Relaxed surfaces of CoNiTe4 (P2/m)

Miller indices refer to the conventional cell with roughly a = 5.4 Å, b = 3.9 Å, c = 6.3 Å, beta = 90.2°. A slab's termination, or an adsorbate's site, needn't be the most stable one. Unless it was free, the lattice is the bulk crystal's, which may come from another functional.

A (100) slab (4 Co, 4 Ni and 16 Te atoms, net moment 1.4 μB), relaxed in r2SCAN:
24
Lattice="3.9597 0 0 0 12.7779 0 0 0 25.0336" pbc="T T F"
Te 1.98 12.038 8.303
Te 0 1.994 8.474
Te 1.98 5.442 8.603
Te 0 8.63 8.768
Ni 1.98 3.1 9.765
Co 0 12.69 9.865
Co 0 6.456 10.017
Te 0 4.15 11.023
Te 0 10.436 10.961
Te 1.98 0.873 11.162
Te 1.98 7.273 11.358
Ni 1.98 9.607 12.473
Ni 1.98 3.165 12.561
Te 1.98 5.499 13.676
Te 1.98 11.898 13.872
Te 0 8.621 14.011
Te 0 2.336 14.072
Co 0 6.315 15.017
Co 0 0.081 15.169
Ni 1.98 9.672 15.269
Te 0 4.142 16.266
Te 1.98 7.329 16.43
Te 0 10.777 16.559
Te 1.98 0.733 16.731

A (100) slab with F added as an adsorbate (8 Co, 1 F, 8 Ni and 32 Te atoms, net moment 1.4 μB), relaxed in r2SCAN with the first 26 atoms held:
49
Lattice="7.9194 0 0 0 12.7779 0 0 0 25.0336" pbc="T T F"
Te 1.98 12.038 7.053
Te 5.94 12.038 7.053
Te 0 1.994 7.224
Te 3.96 1.994 7.224
Te 1.98 5.442 7.353
Te 5.94 5.442 7.353
Te 0 8.63 7.518
Te 3.96 8.63 7.518
Ni 1.98 3.1 8.515
Ni 5.94 3.1 8.515
Co 0 12.69 8.615
Co 3.96 12.69 8.615
Co 0 6.456 8.767
Co 3.96 6.456 8.767
Te 0 10.436 9.711
Te 3.96 10.436 9.711
Te 0 4.15 9.773
Te 3.96 4.15 9.773
Te 1.98 0.873 9.912
Te 5.94 0.873 9.912
Te 1.98 7.273 10.108
Te 5.94 7.273 10.108
Ni 1.98 9.607 11.223
Ni 5.94 9.607 11.223
Ni 1.98 3.165 11.311
Ni 5.94 3.165 11.311
Te 1.98 5.493 12.421
Te 5.94 5.493 12.408
Te 0.005 8.611 12.745
Te 3.955 8.611 12.745
Te 1.98 11.866 12.653
Te 5.94 11.908 12.65
Te 0.001 2.335 12.834
Te 3.959 2.335 12.834
Co 3.962 6.31 13.755
Co 7.917 6.31 13.755
Co 0.028 0.072 14.005
Co 3.932 0.072 14.005
Ni 1.98 9.648 14.03
Ni 5.94 9.66 13.982
Te 3.994 4.148 15.019
Te 7.885 4.148 15.019
Te 1.98 7.308 15.18
Te 5.94 7.31 15.162
Te 4.013 10.702 15.289
Te 7.866 10.702 15.289
Te 1.98 0.92 15.389
Te 5.94 0.706 15.54
F 1.98 12.442 16.904

A (100) slab with F added as an adsorbate (8 Co, 1 F, 8 Ni and 32 Te atoms, net moment 1.9 μB), relaxed in r2SCAN with the first 26 atoms held:
49
Lattice="7.9194 0 0 0 12.7779 0 0 0 25.0336" pbc="T T F"
Te 1.98 12.038 7.053
Te 5.94 12.038 7.053
Te 0 1.994 7.224
Te 3.96 1.994 7.224
Te 1.98 5.442 7.353
Te 5.94 5.442 7.353
Te 0 8.63 7.518
Te 3.96 8.63 7.518
Ni 1.98 3.1 8.515
Ni 5.94 3.1 8.515
Co 0 12.69 8.615
Co 3.96 12.69 8.615
Co 0 6.456 8.767
Co 3.96 6.456 8.767
Te 0 10.436 9.711
Te 3.96 10.436 9.711
Te 0 4.15 9.773
Te 3.96 4.15 9.773
Te 1.98 0.873 9.912
Te 5.94 0.873 9.912
Te 1.98 7.273 10.108
Te 5.94 7.273 10.108
Ni 1.98 9.607 11.223
Ni 5.94 9.607 11.223
Ni 1.98 3.165 11.311
Ni 5.94 3.165 11.311
Te 5.94 5.537 12.37
Te 1.98 5.466 12.502
Te 1.98 11.91 12.611
Te 5.94 11.903 12.627
Te 3.983 2.333 12.794
Te 7.896 2.333 12.794
Te 0.001 8.635 12.762
Te 3.959 8.635 12.762
Co 4.011 6.338 13.777
Co 7.868 6.338 13.777
Co 3.961 0.101 13.908
Co 7.918 0.101 13.908
Ni 1.98 9.658 14.025
Ni 5.94 9.705 14.019
F 1.98 3.945 14.918
Te 4.439 4.213 15.051
Te 7.44 4.213 15.051
Te 1.98 7.286 15.172
Te 5.94 7.382 15.203
Te 0.029 10.787 15.306
Te 3.931 10.787 15.306
Te 1.98 0.722 15.47
Te 5.94 0.767 15.461
